Relaxed structures: amorphous SiO2/HfO2 with an oxide layer of 75% Cs and 25% Na

Each slab has the added oxide between SiO2 below and HfO2 above. Learned potentials melted, quenched and relaxed it. DFT then relaxed only its middle, for up to 12 steps.

A slab (Cs6Hf24Na2O100Si24), relaxed in r2SCAN:
156
Lattice="10.5 0 0 0 10.5 0 0 0 30" pbc="T T F"
O 6.463 9.793 5.331
O 0.962 0.732 5.385
O 8.982 10.395 5.392
O 3.79 0.089 5.613
O 9.45 2.54 5.633
O 8.366 7.775 5.569
O 7.145 3.904 5.712
O 9.337 5.275 5.942
Si 7.912 9.303 5.91
Si 9.97 1.032 5.993
O 4.889 5.607 6.016
O 4.597 8.189 6.06
Si 2.286 0.317 6.249
Si 5.062 9.721 6.169
O 4.737 3.018 6.255
Si 8.681 3.822 6.28
Si 5.747 4.28 6.447
Si 9.066 6.73 6.624
Si 4.341 6.861 6.92
O 0.046 7.358 6.954
O 1.889 9.407 6.961
O 2.49 1.681 7.123
O 2.732 6.909 7.266
Si 3.699 2.698 7.445
Si 1.471 7.931 7.518
O 7.829 9.237 7.544
O 9.979 0.842 7.608
O 5.452 10.163 7.709
O 8.748 3.639 7.9
O 8.011 6.479 7.884
O 3.157 4.156 7.985
O 6.177 4.528 7.998
O 5.326 6.929 8.23
O 0.675 4.201 8.624
Si 6.609 5.971 8.605
Si 6.807 9.943 8.599
O 4.516 2.015 8.664
O 7.78 0.664 9.111
Si 9.433 0.701 9.125
O 1.464 8.188 9.09
Si 9.728 3.695 9.242
Si 2.109 4.228 9.191
O 9.826 2.101 9.814
O 2.208 2.729 9.853
O 2.326 5.67 9.931
O 6.462 9.079 9.875
O 10.064 9.869 9.927
Na 4.115 7.223 10.111
Si 3.694 2.209 10.219
O 6.754 5.978 10.185
Si 0.736 8.807 10.38
O 9.278 4.552 10.452
O 3.773 0.824 10.998
Cs 6.889 2.856 11.053
O 0.394 7.354 11.155
O 1.874 9.589 11.21
O 3.98 3.42 11.347
Si 1.554 6.171 11.308
O 4.563 8.955 11.475
Si 6.231 9.251 11.508
Si 6.762 6.304 11.82
Si 3.342 9.981 11.8
O 5.129 6.217 12.021
O 1.47 4.734 12.06
O 2.704 6.995 12.104
O 7.017 7.915 12.056
O 6.616 0.072 12.236
Si 2.823 3.782 12.588
O 7.578 5.394 12.787
Si 3.917 6.412 13.038
Cs 9.82 3.163 13.133
O 2.249 2.518 13.266
O 3.225 9.983 13.412
O 3.552 4.917 13.555
Cs 9.29 7.424 14.183
O 4.113 7.536 14.18
Si 3.078 8.804 14.554
O 1.578 8.228 14.752
Cs 5.845 0.614 15.189
Cs 1.799 1.934 16.044
O 3.417 9.366 16.008
Na 7.564 3.669 16.523
O 9.698 3.004 16.824
O 5.417 3.127 16.763
Hf 1.498 8.393 16.839
O 0.209 6.858 16.933
Cs 4.757 6.177 16.953
O 0.28 9.819 17.201
Hf 4.684 2.669 18.435
O 3.312 4.201 18.442
O 8.267 4.762 18.436
O 5.79 8.342 18.397
O 2.866 8.428 18.377
O 5.941 0.867 18.452
O 3.357 1.023 18.496
O 8.442 8.135 18.497
Hf 9.64 6.391 18.587
O 8.808 1.068 18.737
Hf 9.695 3.067 18.705
Hf 4.68 9.822 18.915
Hf 9.733 9.718 18.962
O 0.342 4.895 19.235
O 0.991 2.494 19.42
O 0.293 7.805 19.445
O 6.094 3.033 19.837
Hf 2.172 4.446 19.989
Hf 7.016 8.042 20.026
Hf 2.174 1.108 20.147
Hf 7.239 1.099 20.069
O 6.014 6.267 20.073
O 0.84 10.115 20.092
Hf 7.19 4.733 20.199
Hf 2.046 8.176 20.188
O 2.833 6.325 20.514
O 5.992 9.852 20.459
O 8.533 2.895 20.575
O 8.578 6.368 20.558
O 3.357 9.802 20.599
O 8.486 9.819 20.601
O 3.296 2.802 20.665
O 7.343 1.103 22.249
O 7.343 4.599 22.249
O 7.345 8.097 22.247
O 2.09 1.098 22.263
O 2.091 4.587 22.27
O 2.093 8.085 22.263
O 4.614 1.099 22.447
O 4.617 8.096 22.443
O 9.868 1.099 22.459
O 4.616 4.597 22.453
O 9.869 4.598 22.462
O 9.871 8.1 22.454
Hf 3.496 2.847 22.749
Hf 8.752 2.85 22.741
Hf 3.498 6.346 22.748
Hf 8.754 6.35 22.737
Hf 3.5 9.846 22.74
Hf 8.755 9.849 22.738
Hf 0.836 1.095 23.85
Hf 6.084 1.1 23.832
Hf 6.087 4.6 23.834
Hf 0.835 8.095 23.848
Hf 6.087 8.099 23.829
Hf 0.834 4.594 23.854
O 2.127 2.84 24.227
O 7.374 2.853 24.206
O 2.126 6.344 24.222
O 7.375 6.353 24.201
O 2.127 9.841 24.211
O 7.374 9.85 24.199
O 4.935 2.849 24.268
O 10.184 2.847 24.278
O 10.183 6.35 24.274
O 4.936 6.353 24.268
O 4.936 9.849 24.262
O 10.184 9.847 24.275

A slab (Cs6Hf24Na2O100Si24), relaxed in r2SCAN:
156
Lattice="10.5 0 0 0 10.5 0 0 0 30" pbc="T T F"
O 3.967 4.629 5.167
O 3.258 1.998 5.402
O 1.226 3.705 5.458
O 4.621 7.228 5.5
Si 2.859 3.557 5.762
O 6.643 5.344 5.83
Si 5.016 5.669 5.914
O 9.648 1.973 6.231
O 9.304 4.615 6.21
O 6.356 9.007 6.164
O 3.869 9.921 6.219
O 8.404 7.239 6.268
Si 10.417 3.417 6.441
Si 4.815 8.59 6.434
O 8.76 9.915 6.391
Si 3.644 0.997 6.649
Si 8.084 5.656 6.595
Si 7.81 8.662 6.796
Si 8.967 0.831 7.179
O 5.014 1.647 7.238
O 2.965 3.715 7.373
O 4.716 5.544 7.492
O 7.546 1.38 7.737
O 2.458 1.23 7.791
O 0.539 3.223 7.959
O 4.599 8.04 7.963
O 2.336 6.853 8.147
O 8.011 5.58 8.223
Si 2.073 2.758 8.326
Si 6.07 1.26 8.385
Si 3.93 6.607 8.389
O 7.625 8.585 8.43
O 9.85 0.458 8.474
O 5.637 10.237 8.753
O 10.43 6.488 8.947
O 0.984 8.976 9.039
Si 1.23 7.397 9.212
Si 9.034 5.835 9.43
Si 6.594 9.164 9.523
O 5.974 2.178 9.701
Si 0.104 10.201 9.732
O 2.549 3.131 9.812
O 4.102 6.056 9.892
O 9.267 4.382 10.093
O 0.891 1.007 10.376
O 5.783 8.043 10.362
O 8.371 6.796 10.533
O 1.861 7.172 10.723
O 7.359 10.035 10.655
O 9.968 9.487 11.052
Si 3.168 6.332 11.175
Si 5.99 2.491 11.284
Si 2.965 3.367 11.348
O 4.531 3.106 11.633
O 7.258 3.435 11.606
Si 8.816 3.913 11.57
Si 0.569 1.679 11.845
O 2.71 4.915 11.789
O 9.852 2.745 11.931
Si 5.636 7.728 11.949
O 6.124 1.185 12.239
O 1.996 2.425 12.247
Si 8.307 6.694 12.156
O 4.099 7.204 12.21
Si 6.983 10.305 12.211
O 6.689 6.643 12.492
O 8.903 5.217 12.551
O 5.897 9.155 12.7
O 8.956 7.971 12.79
Si 9.775 9.546 12.784
O 0.254 0.523 12.878
Cs 2.901 9.874 13.104
O 8.319 10.381 13.075
O 0.168 9.033 14.056
Cs 2.729 5.356 14.807
O 0.114 6.27 15.481
Cs 7.092 1.426 15.751
Hf 0.005 8.081 15.845
Cs 7.515 5.473 15.855
O 4.77 2.603 16.335
Cs 2.363 1.138 16.398
O 4.759 5.479 16.596
O 1.52 8.731 16.948
O 8.93 8.464 16.987
O 8.88 3.259 17.085
Na 0.071 4.835 17.195
Cs 5.458 8.27 17.367
O 2.273 3.96 17.535
Na 9.451 0.066 17.642
Hf 4.333 3.945 17.618
O 7.644 1.126 18.575
O 7.418 6.475 18.619
O 0.205 6.784 18.748
O 0.304 1.582 18.773
O 3.333 7.173 18.791
O 3.525 2.146 18.938
Hf 8.84 2.74 18.928
Hf 1.701 8.266 18.94
Hf 8.815 7.85 19.014
Hf 1.738 3.081 19.282
O 10.334 9.286 19.435
O 10.387 4.077 19.475
O 5.03 4.788 19.503
O 5.208 10.143 19.56
O 2.25 9.955 19.875
O 7.625 3.842 19.98
O 7.708 9.099 19.972
Hf 6.975 0.393 20.293
Hf 6.905 5.592 20.305
Hf 3.843 0.77 20.353
Hf 3.717 6.049 20.372
Hf 0.325 0.417 20.461
O 2.173 4.636 20.451
Hf 0.32 5.719 20.493
O 9.021 1.401 20.843
O 8.947 6.645 20.819
O 1.813 7.141 20.895
O 5.5 1.73 21.006
O 1.857 1.777 20.951
O 5.423 6.92 20.974
O 0.182 0.491 22.565
O 3.687 0.491 22.57
O 7.184 0.493 22.568
O 0.185 5.74 22.565
O 3.687 5.741 22.568
O 7.18 5.742 22.57
O 0.187 3.016 22.76
O 3.688 3.018 22.761
O 7.181 3.019 22.762
O 0.185 8.268 22.76
O 3.687 8.268 22.761
O 7.183 8.27 22.76
Hf 1.937 1.902 23.048
Hf 8.934 1.902 23.05
Hf 1.935 7.154 23.047
Hf 8.934 7.154 23.049
Hf 5.434 1.901 23.052
Hf 5.435 7.151 23.051
Hf 0.186 4.488 24.149
Hf 0.186 9.741 24.15
Hf 3.687 4.488 24.152
Hf 7.184 4.487 24.154
Hf 3.687 9.737 24.152
Hf 7.186 9.739 24.152
O 1.931 0.534 24.522
O 5.439 0.532 24.528
O 8.937 0.532 24.525
O 1.932 5.782 24.518
O 5.435 5.781 24.526
O 8.937 5.779 24.52
O 1.938 3.34 24.575
O 5.433 3.338 24.583
O 8.934 3.338 24.576
O 1.938 8.592 24.573
O 5.436 8.589 24.579
O 8.934 8.59 24.576

A slab (Cs6Hf24Na2O100Si24), relaxed in r2SCAN:
156
Lattice="10.5 0 0 0 10.5 0 0 0 30" pbc="T T F"
O 2.502 4.258 5.124
O 5.231 5.897 5.346
O 10.445 3.09 5.542
Si 3.899 4.96 5.773
O 7.493 2.953 5.967
O 7.966 6.501 6.002
Si 1.437 3.488 6.137
O 4.702 3.563 6.101
Si 9.06 3.06 6.482
Si 6.396 6.218 6.49
O 0.376 6.528 6.515
O 3.147 6.063 6.746
O 2.119 2.193 6.801
Si 6.14 3.351 6.85
Si 9.309 6.097 6.885
O 9.16 4.525 7.127
O 5.918 7.503 7.345
O 6.425 4.864 7.427
Si 1.668 5.991 7.436
O 9.197 1.808 7.516
O 1.319 4.409 7.497
O 5.834 2.175 7.92
O 5.696 10.062 8.084
O 3.481 0.656 8.165
O 9.209 6.753 8.334
Si 2.323 1.757 8.353
Si 6.169 8.598 8.505
Si 5.029 0.92 8.584
O 7.749 8.847 8.696
O 0.892 1.212 8.875
O 1.892 6.64 8.916
Si 9.854 1.72 8.998
O 3.052 2.872 9.301
Si 8.841 7.849 9.445
O 9.781 3.191 9.649
O 5.304 8.153 9.803
O 10.371 8.181 9.872
O 9.331 0.646 10.128
O 5.053 1.386 10.181
Si 0.869 6.887 10.185
O 10.371 5.644 10.387
Si 3.674 2.168 10.637
O 8.076 7.425 10.841
Cs 6.596 4.779 10.851
Si 10.191 4.115 10.97
O 2.604 1.093 11.092
O 1.266 3.761 11.322
Si 4.893 8.339 11.373
O 0.931 9.756 11.401
Si 10.021 0.061 11.518
O 1.788 7.087 11.474
O 3.699 9.4 11.659
O 3.83 3.236 11.832
O 4.369 6.91 11.921
Si 2.355 10.258 11.974
O 9.101 4.027 12.09
O 6.262 8.848 12.092
O 8.813 9.623 12.079
Si 7.824 8.346 12.196
Si 2.366 3.748 12.492
O 10.328 1.229 12.603
Si 2.868 6.79 12.679
Cs 6.992 1.417 13.036
O 2.72 5.198 13.072
O 2.12 0.242 13.496
O 8.074 7.524 13.55
O 1.804 2.803 13.65
Si 0.946 1.396 13.856
O 2.697 7.685 13.932
Cs 10.477 5.557 14.608
O 7.107 9.592 14.905
Si 7.726 8.156 15.1
O 0.296 1.343 15.263
Cs 4.184 9.747 15.5
O 6.804 6.979 15.869
O 9.043 7.972 16.08
O 4.273 1.795 16.32
Cs 3.928 6.309 16.356
Cs 8.018 1.54 16.521
Na 1.581 1.859 16.997
Si 4.306 3.007 17.303
O 2.859 3.827 17.32
O 5.634 3.951 17.342
O 9.452 5.198 17.387
Hf 8.117 6.684 17.377
O 1.217 0.537 18.864
O 7.541 7.999 18.855
O 7.441 0.223 18.971
O 4.253 2.728 19.016
O 7.517 5.479 19.002
O 0.967 8.259 19.031
Na 9.529 9.565 18.989
O 4.258 0.113 19.109
O 7.743 2.942 19.119
O 0.656 3.264 19.06
O 4.233 8.13 19.084
Hf 9.335 4.199 19.223
O 4.228 5.308 19.236
Hf 2.532 4.123 19.357
Hf 5.965 4.215 19.445
Hf 5.96 9.527 19.506
Hf 2.483 9.577 19.51
O 9.602 5.818 20.348
O 2.107 5.791 20.366
Hf 7.79 1.488 20.595
Hf 0.699 1.615 20.551
Hf 4.176 6.819 20.593
Hf 7.71 6.896 20.641
Hf 0.625 7.184 20.641
O 9.549 0.553 20.665
Hf 4.248 1.481 20.7
O 5.983 5.732 20.911
O 2.467 0.424 21.032
O 5.972 0.388 21.015
O 2.563 2.983 21.017
O 5.895 2.946 21.052
O 9.462 3.057 21.058
O 2.504 8.237 21.13
O 6.021 8.225 21.07
O 9.362 8.192 21.118
O 0.713 1.83 22.748
O 4.21 1.83 22.749
O 7.712 1.832 22.748
O 0.714 7.08 22.75
O 4.211 7.08 22.751
O 7.715 7.081 22.75
O 0.718 4.357 22.945
O 4.217 4.356 22.945
O 7.718 4.359 22.942
O 0.717 9.606 22.944
O 4.216 9.606 22.945
O 7.717 9.607 22.942
Hf 2.466 3.242 23.234
Hf 5.967 3.243 23.232
Hf 9.467 3.244 23.232
Hf 2.466 8.492 23.236
Hf 5.966 8.494 23.234
Hf 9.466 8.493 23.235
Hf 0.717 0.579 24.332
Hf 4.217 0.579 24.333
Hf 7.717 0.579 24.331
Hf 0.719 5.828 24.335
Hf 4.219 5.827 24.335
Hf 7.718 5.828 24.334
O 2.463 1.872 24.707
O 5.964 1.873 24.703
O 9.464 1.873 24.704
O 2.464 7.121 24.71
O 5.964 7.122 24.706
O 9.466 7.123 24.708
O 2.469 4.68 24.76
O 5.969 4.681 24.758
O 9.468 4.681 24.758
O 2.467 9.93 24.759
O 5.968 9.931 24.758
O 9.466 9.931 24.758

A slab (Cs6Hf24Na2O100Si24), relaxed in r2SCAN:
156
Lattice="10.5 0 0 0 10.5 0 0 0 30" pbc="T T F"
O 4.016 4.548 5.354
O 9.2 5.596 5.426
O 5.059 8.904 5.435
O 1.372 5.433 5.473
O 3.246 7.139 5.533
O 6.581 5.103 5.56
O 7.426 7.683 5.599
O 5.934 2.507 5.718
O 7.062 10.428 5.672
O 8.515 2.015 5.821
O 2.529 9.743 5.812
Si 2.9 5.617 5.941
O 0.161 3.307 5.994
Si 5.436 4.038 6.025
Si 7.759 6.128 6.008
O 0.315 0.647 6.124
Si 0.003 4.905 6.147
Si 3.629 8.592 6.105
Si 6.535 8.962 6.101
Si 7.073 1.446 6.251
Si 9.963 1.967 6.524
Si 1.467 10.311 6.897
O 5.168 4.098 7.64
O 2.956 5.472 7.566
O 7.894 6.068 7.619
O 0.84 8.974 7.615
O 10.377 5.223 7.746
O 3.792 8.636 7.741
O 6.391 8.9 7.74
O 7.075 1.338 7.87
O 2.117 0.875 7.97
O 9.82 1.981 8.144
O 5.305 6.587 8.1
O 4.625 1.343 8.449
Na 1.179 3.388 8.444
Si 4.356 5.309 8.365
Si 5.158 8.145 8.482
Si 9.157 5.873 8.599
Si 0.027 8.808 9.044
Si 6.082 1.583 9.138
O 9.697 7.369 9.095
Si 3.152 1.387 9.15
O 9.588 10.13 9.344
Si 9.649 1.278 9.601
O 2.833 2.844 9.614
O 6.33 3.045 9.812
O 8.79 4.811 9.78
O 4.144 5.319 9.966
O 5.136 8.337 10.049
O 3.047 0.134 10.229
O 8.491 2.147 10.222
O 1.127 8.698 10.236
O 6.253 0.459 10.306
O 0.503 1.575 10.46
Si 7.675 3.693 10.593
O 6.632 5.059 11.052
Si 2.171 9.619 11.105
Si 5.061 5.189 11.339
Cs 1.476 5.095 11.383
Si 4.745 8.254 11.61
O 3.168 8.554 11.821
Si 6.03 0.502 11.918
Si 0.886 1.459 12.066
O 4.979 6.706 12.085
O 4.747 1.436 12.24
O 8.149 3.522 12.173
O 4.283 4.086 12.236
O 5.681 9.396 12.329
O 1.33 10.388 12.261
O 2.173 2.396 12.392
O 7.401 0.947 12.656
Cs 8.12 7.097 12.65
O 10.023 1.739 12.867
Si 3.786 2.609 12.932
Si 8.419 2.215 13.165
O 3.837 2.631 14.474
O 8.243 2.529 14.67
Cs 5.073 0.026 15.756
Cs 9.543 0.08 15.937
Cs 9.142 5.143 15.92
Cs 4.042 5.204 15.976
Na 1.792 8.473 15.96
O 10.311 7.793 16.403
O 3.778 8.038 16.466
O 1.836 6.656 18.196
O 1.724 9.188 18.238
O 1.77 1.422 18.315
O 5.269 1.43 18.308
O 8.824 1.426 18.325
O 5.435 6.643 18.282
O 8.617 6.617 18.287
O 1.8 3.887 18.365
O 5.284 3.878 18.366
O 8.808 3.874 18.377
Hf 0.008 7.817 18.362
Hf 3.591 7.888 18.4
O 5.44 9.188 18.391
O 8.685 9.162 18.361
Hf 0.069 2.59 18.846
Hf 3.515 2.581 18.817
Hf 7.039 2.583 18.792
Hf 7.039 7.839 18.844
Hf 1.811 5.354 19.8
Hf 1.771 10.419 19.838
Hf 5.268 0 19.891
Hf 5.289 5.297 19.862
Hf 8.79 5.294 19.874
O 0.024 6.373 19.937
Hf 8.819 10.472 19.89
O 3.577 6.386 19.987
O 7.041 1.144 20.142
O 0.052 1.154 20.196
O 3.519 1.154 20.17
O 3.531 9.151 20.233
O 3.548 3.874 20.341
O 7.044 3.86 20.323
O 7.036 6.403 20.268
O 0.028 9.136 20.265
O 0.039 3.883 20.354
O 7.057 9.145 20.4
O 1.79 5.031 22.003
O 5.293 5.032 22.002
O 8.791 5.031 22.001
O 1.789 10.283 22.014
O 5.292 10.282 22.012
O 8.789 10.283 22.017
O 1.791 2.502 22.201
O 5.288 2.503 22.203
O 8.789 2.504 22.203
O 1.79 7.757 22.207
O 5.289 7.756 22.206
O 8.79 7.756 22.207
Hf 0.04 3.617 22.484
Hf 3.54 3.616 22.486
Hf 7.039 3.618 22.484
Hf 0.04 8.87 22.499
Hf 3.541 8.869 22.497
Hf 7.04 8.87 22.498
Hf 1.79 1.034 23.596
Hf 5.289 1.031 23.596
Hf 8.788 1.035 23.598
Hf 1.79 6.278 23.589
Hf 5.289 6.279 23.589
Hf 8.789 6.277 23.589
O 0.04 2.179 24.013
O 3.538 2.177 24.017
O 7.038 2.179 24.015
O 0.04 4.983 23.959
O 3.541 4.982 23.959
O 7.042 4.984 23.959
O 0.04 7.423 24.018
O 3.538 7.423 24.019
O 7.038 7.423 24.017
O 0.041 10.237 23.974
O 3.544 10.235 23.971
O 7.038 10.236 23.973

A slab (Cs6Hf24Na2O100Si24), relaxed in r2SCAN:
156
Lattice="10.5 0 0 0 10.5 0 0 0 30" pbc="T T F"
O 4.233 2.712 5.322
O 6.726 3.791 5.252
O 1.91 1.123 5.711
O 9.252 4.657 5.748
Si 5.255 3.833 5.937
O 4.84 5.424 5.916
O 0.233 6.815 6.065
O 0.331 9.541 6.087
Si 3.357 1.663 6.238
Si 7.985 3.82 6.28
O 4.16 0.255 6.466
O 8.543 8.26 6.541
O 8.288 2.269 6.598
Si 10.364 5.351 6.704
Si 10.164 8.204 6.7
Si 1.011 0.326 6.813
O 1.026 4.237 6.846
O 6.202 9.382 6.94
O 4.175 7.852 7.072
Si 4.406 6.244 7.282
Si 4.647 9.438 7.319
O 10.489 1.35 7.518
O 2.946 2.609 7.519
O 5.408 3.419 7.534
Si 7.622 9.087 7.594
O 7.623 4.59 7.67
O 3.037 5.492 7.672
Si 8.918 1.454 7.837
Si 2.288 4.052 7.847
O 8.337 10.475 7.93
O 1.908 10.267 8.037
O 9.9 5.67 8.236
O 10.433 8.205 8.314
Si 6.268 4.406 8.523
O 5.475 5.844 8.49
O 4.267 9.809 8.86
O 7.386 8.302 8.979
O 8.599 2.178 9.234
Si 10.288 6.881 9.242
O 1.927 3.908 9.395
Si 2.796 10.047 9.409
O 6.379 3.611 9.873
O 0.976 6.207 10.164
O 2.346 8.777 10.314
O 2.808 0.849 10.384
O 9.162 7.143 10.393
Si 7.651 2.8 10.462
Si 7.689 7.843 10.472
Si 1.405 4.722 10.666
O 6.508 6.842 10.906
O 7.109 1.522 11.272
O 0.339 3.691 11.432
O 5.274 9.706 11.364
Cs 10.223 0.16 11.466
O 8.095 3.901 11.588
O 7.834 8.996 11.615
Si 2.706 8.384 11.909
Si 3.23 0.872 11.97
O 2.444 4.58 11.958
O 3.981 7.254 11.988
Si 5.546 6.833 12.233
O 4.591 1.635 12.383
Si 6.377 9.378 12.399
Si 6.186 1.525 12.638
O 2.074 1.892 12.605
Si 1.466 3.397 12.64
O 1.442 7.798 12.638
O 2.933 9.907 12.598
O 5.911 5.334 12.815
Si 7.227 4.301 12.961
Na 10.051 6.79 13.19
O 6.148 7.972 13.259
O 6.659 0.16 13.411
O 6.556 2.884 13.448
O 8.279 4.906 13.998
O 0.912 3.697 14.096
Cs 2.857 6.367 14.734
Hf 9.819 4.181 15.258
O 10.336 6.209 15.374
O 8.894 2.477 15.616
Cs 1.279 10.303 15.596
O 3.865 8.731 16.073
Cs 7.26 8.617 16.296
Cs 5.74 4.893 16.352
Cs 4.437 1.416 17.11
O 10.327 4.323 17.164
Hf 0.304 6.633 17.334
Hf 8.527 1.88 17.537
O 10.245 8.433 17.51
O 10.193 0.829 17.816
O 7.22 0.472 17.946
O 7.155 3.338 17.882
Hf 3.749 8.37 17.928
O 2.191 6.798 17.965
O 5.25 6.935 18.201
O 2.166 9.669 18.467
O 1.928 3.056 18.739
O 4.887 9.768 18.924
Hf 0.161 3.841 19.14
Hf 0.066 9.891 19.138
O 4.903 3.228 19.228
O 10.375 5.958 19.156
O 9.011 2.801 19.429
O 8.698 9.424 19.656
Hf 6.778 3.165 19.85
Hf 6.801 10.033 19.803
Hf 1.903 6.548 20.146
Hf 5.181 6.57 20.13
Hf 3.187 3.232 20.249
O 3.591 5.307 20.226
O 3.511 7.904 20.188
Hf 2.922 10.127 20.33
O 1.049 0.615 20.459
O 3.697 1.341 20.568
O 6.509 1.302 20.637
O 6.402 4.974 20.626
Na 8.893 7.275 20.578
O 0.889 8.253 20.609
O 1.179 4.621 20.725
O 6.306 8.191 20.667
O 2.349 3.011 22.311
O 7.599 3.013 22.31
O 2.347 6.501 22.312
O 7.598 6.504 22.312
O 2.345 10.002 22.308
O 7.595 10.007 22.307
O 5.072 3.004 22.511
O 10.32 3.005 22.505
O 5.069 6.502 22.511
O 10.319 6.504 22.508
O 5.067 10 22.505
O 10.318 10.005 22.499
Hf 0.933 1.255 22.79
Hf 6.181 1.252 22.792
Hf 0.936 4.754 22.795
Hf 6.186 4.753 22.798
Hf 0.932 8.254 22.791
Hf 6.181 8.251 22.794
Hf 3.597 3.001 23.898
Hf 8.847 3.003 23.894
Hf 3.596 6.499 23.899
Hf 8.847 6.504 23.897
Hf 3.594 9.998 23.895
Hf 8.846 10.004 23.89
O 4.739 1.246 24.317
O 2.299 1.255 24.264
O 7.55 1.257 24.264
O 9.991 1.252 24.315
O 4.745 4.749 24.324
O 2.302 4.754 24.273
O 7.553 4.757 24.274
O 9.995 4.752 24.318
O 2.299 8.251 24.267
O 4.74 8.251 24.322
O 7.551 8.258 24.265
O 9.992 8.257 24.316

A slab (Cs6Hf24Na2O100Si24), relaxed in r2SCAN:
156
Lattice="10.5 0 0 0 10.5 0 0 0 30" pbc="T T F"
O 2.177 1.953 5.013
O 4.917 3.121 5.275
O 10.025 1.533 5.431
O 7.594 2.522 5.527
O 1.139 9.95 5.533
O 7.888 10.375 5.66
Si 1.027 1.058 5.792
Si 3.613 2.255 5.786
O 4.228 0.771 5.96
Si 8.544 1.323 6.076
Si 6.32 3.353 6.112
O 6.665 4.953 6.12
O 7.317 7.693 6.057
O 0.892 7.412 6.272
O 9.104 5.886 6.393
O 3.289 8.769 6.411
O 0.946 4.78 6.614
Si 1.653 8.799 6.58
Si 7.544 6.204 6.7
Si 7.343 9.203 6.66
Si 0.102 6.146 6.922
Si 4.272 9.977 6.93
O 3.107 3.1 7.086
O 5.803 9.532 7.052
O 1.308 1.248 7.397
O 6.145 2.661 7.591
Si 2.081 4.221 7.622
O 8.712 1.345 7.721
O 8.376 9.32 7.94
O 3.034 5.487 7.977
O 1.35 9.315 8.122
O 3.615 0.023 8.315
O 7.179 6.339 8.279
Si 2.012 0.276 8.508
O 10.498 6.438 8.501
Si 8.544 0.18 8.844
O 1.446 3.721 9.02
O 5.328 4.493 8.972
Si 5.876 2.988 9.148
Si 4.077 5.438 9.205
O 4.711 6.913 9.336
O 7.025 0.415 9.426
Si 6.336 6.905 9.561
O 4.703 2.128 9.898
O 6.656 8.421 9.918
O 1.794 0.849 9.965
O 9.553 0.124 10.091
O 7.179 3.017 10.116
Si 10.243 6.345 10.09
O 8.965 5.416 10.424
Si 1.819 4.288 10.493
O 3.344 4.867 10.541
Si 6.602 9.869 10.597
O 0.99 5.611 10.814
O 6.542 6.065 10.933
O 10.138 7.747 10.872
O 5.106 10.265 11.115
Si 4.723 1.34 11.328
Si 1.702 1.479 11.452
O 1.554 3.102 11.524
Si 7.375 2.712 11.72
Si 7.923 5.624 11.657
Si 9.277 0.21 11.763
Cs 2.758 8.088 11.848
O 7.65 10.036 11.764
O 3.25 1.275 12.034
O 8.629 1.76 12.073
O 0.454 0.824 12.186
O 5.911 2.077 12.198
O 7.647 4.191 12.395
Si 9.843 7.806 12.544
O 8.468 6.801 12.636
O 9.651 9.415 12.769
O 0.48 7.261 13.466
Cs 3.867 3.58 14.426
Na 0.265 1.406 14.661
Cs 7.376 0.19 14.945
Cs 9.299 4.84 15.215
O 2.096 1.711 15.702
Cs 3.712 9.998 15.681
O 5.388 1.736 15.787
O 9.06 2.088 15.756
Cs 0.279 8.242 16.736
O 7.187 3.639 17.218
O 3.718 3.658 17.168
O 0.415 3.598 17.395
Hf 2.012 2.187 17.567
Hf 5.519 2.276 17.627
Hf 8.987 2.274 17.676
Na 6.909 8.167 17.657
O 0.213 0.964 17.825
O 7.259 1.017 17.836
O 3.744 1.036 17.917
O 8.467 6.672 18.334
O 5.423 6.489 18.433
O 1.862 6.248 18.56
Hf 3.825 4.971 18.692
Hf 7.258 4.992 18.731
O 1.967 9.313 18.953
O 5.47 9.372 18.98
O 8.895 9.386 18.976
O 8.992 3.994 19.05
O 5.472 3.946 19.155
Hf 0.518 4.577 19.161
O 2.282 3.723 19.329
Hf 0.198 0.021 19.664
Hf 7.204 0.042 19.682
Hf 3.71 10.473 19.668
O 1.929 1.256 19.841
O 5.493 1.348 19.841
O 8.981 1.387 19.815
Hf 1.922 7.565 20.192
Hf 5.405 7.563 20.247
Hf 8.88 7.584 20.19
O 3.722 6.002 20.489
O 7.189 6.001 20.518
O 0.096 6.071 20.475
O 0.175 8.594 20.566
O 3.682 8.568 20.631
O 7.166 8.592 20.634
O 0.243 3.434 21.128
O 7.236 3.336 21.363
O 3.739 3.301 21.472
O 0.176 0.841 21.618
O 3.699 0.768 21.589
O 7.27 0.8 21.616
Hf 2.004 2.322 21.715
Hf 8.96 2.337 21.76
Hf 5.486 2.352 21.768
O 1.945 6.805 22.217
O 5.447 6.804 22.212
O 8.959 6.801 22.216
Hf 0.217 5.267 22.416
Hf 3.716 5.271 22.414
Hf 7.221 5.268 22.414
O 1.966 4.282 22.913
O 5.467 4.285 22.911
O 8.965 4.278 22.921
O 1.95 9.375 22.894
O 5.455 9.377 22.882
O 8.95 9.371 22.897
Hf 0.195 10.474 23.441
Hf 3.697 10.476 23.431
Hf 7.198 10.476 23.443
O 1.955 1.312 23.596
O 5.454 1.312 23.598
O 8.956 1.308 23.614
Hf 1.952 7.707 24.023
Hf 5.453 7.712 24.018
Hf 8.956 7.704 24.024
O 0.207 6.453 24.161
O 3.706 6.457 24.155
O 7.206 6.459 24.152
O 0.202 8.894 24.743
O 3.708 8.899 24.734
O 7.196 8.897 24.743
